Relaxed surfaces of MoTiV4O9 (P-3)

Miller indices refer to the conventional cell with roughly a = 5.1 Å, c = 14.1 Å. A slab's termination, or an adsorbate's site, needn't be the most stable one. Unless it was free, the lattice is the bulk crystal's, which may come from another functional.

A (01-12) slab with H added as an adsorbate (1 H, 4 Mo, 36 O, 4 Ti and 16 V atoms, net moment 1 μB), relaxed in RPBE with the first 30 atoms held:
61
Lattice="5.0164 0 0 0 16.9335 0 0 0 20.8775" pbc="T T F"
O 3.204 10.999 6.029
O 3.277 5.341 6.135
O 4.04 8.145 6.2
O 4.1 13.831 6.182
O 3.286 16.675 6.157
O 4.114 2.514 6.267
Mo 4.726 9.952 6.74
V 2.549 12.797 6.672
V 4.789 15.675 6.748
Ti 2.627 1.483 6.787
V 2.558 7.116 6.822
V 4.706 4.334 6.878
O 0.906 11.653 7.14
O 0.901 0.326 7.201
O 1.501 3.1 7.226
O 0.857 5.935 7.233
O 1.518 8.8 7.236
O 1.48 14.46 7.18
V 2.589 10.431 7.844
Ti 4.986 13.244 7.827
V 2.504 16.041 7.927
V 0.001 1.935 8.011
Mo 2.566 4.773 7.951
V 4.939 7.618 7.963
O 3.268 12.341 8.441
O 3.271 1.008 8.532
O 4.193 15.088 8.53
O 3.303 6.638 8.602
O 4.174 9.463 8.606
O 4.256 3.769 8.679
O 0.749 13.157 9.7
O 0.791 1.838 9.845
O 0.844 7.457 9.763
O 1.706 10.271 9.787
O 1.732 15.918 9.845
O 1.686 4.587 9.922
V 2.484 0.894 10.444
V 2.394 6.504 10.429
V 0.077 9.235 10.386
Mo 2.441 12.147 10.418
V 4.998 14.992 10.37
Ti 4.97 3.732 10.567
O 4.135 10.957 11.134
O 3.496 13.827 11.144
O 3.491 2.492 11.181
O 4.056 5.332 11.208
O 3.458 8.115 11.197
O 4.096 16.607 11.175
V 0.269 12.581 11.492
V 0.209 1.264 11.62
V 2.437 9.828 11.586
Ti 2.372 15.45 11.591
V 2.409 4.154 11.698
Mo 0.149 7.063 11.925
O 0.889 14.407 12.097
O 1.702 0.259 12.212
O 0.865 3.09 12.177
O 1.608 5.857 12.241
O 0.956 8.779 12.205
O 1.716 11.596 12.239
H 4.58 6.887 13.53

A (01-12) slab (4 Mo, 36 O, 4 Ti and 16 V atoms), relaxed in RPBE with the first 30 atoms held:
60
Lattice="5.0164 0 0 0 16.9335 0 0 0 20.8775" pbc="T T F"
O 3.204 10.999 6.029
O 3.277 5.341 6.135
O 4.04 8.145 6.2
O 4.1 13.831 6.182
O 3.286 16.675 6.157
O 4.114 2.514 6.267
Mo 4.726 9.952 6.74
V 2.549 12.797 6.672
V 4.789 15.675 6.748
Ti 2.627 1.483 6.787
V 2.558 7.116 6.822
V 4.706 4.334 6.878
O 0.906 11.653 7.14
O 0.901 0.326 7.201
O 1.501 3.1 7.226
O 0.857 5.935 7.233
O 1.518 8.8 7.236
O 1.48 14.46 7.18
V 2.589 10.431 7.844
Ti 4.986 13.244 7.827
V 2.504 16.041 7.927
V 0.001 1.935 8.011
Mo 2.566 4.773 7.951
V 4.939 7.618 7.963
O 3.268 12.341 8.441
O 3.271 1.008 8.532
O 4.193 15.088 8.53
O 3.303 6.638 8.602
O 4.174 9.463 8.606
O 4.256 3.769 8.679
O 0.758 13.164 9.7
O 0.823 1.845 9.849
O 0.84 7.47 9.772
O 1.712 10.295 9.777
O 1.745 15.925 9.847
O 1.746 4.592 9.937
V 0.076 9.316 10.415
Mo 2.449 12.16 10.426
V 5.015 14.998 10.367
V 2.512 0.892 10.452
V 2.425 6.502 10.535
Ti 0.029 3.688 10.551
O 3.495 8.135 11.143
O 4.156 10.999 11.146
O 3.534 2.473 11.199
O 4.108 5.279 11.236
O 3.515 13.833 11.15
O 4.115 16.607 11.177
V 0.308 12.599 11.502
V 0.227 1.258 11.632
Mo 0.287 6.982 11.637
V 2.455 9.817 11.557
Ti 2.388 15.448 11.591
V 2.464 4.136 11.706
O 0.9 14.42 12.114
O 1.729 0.257 12.221
O 0.914 3.102 12.197
O 0.973 8.789 12.178
O 1.738 11.593 12.243
O 1.808 5.932 12.348
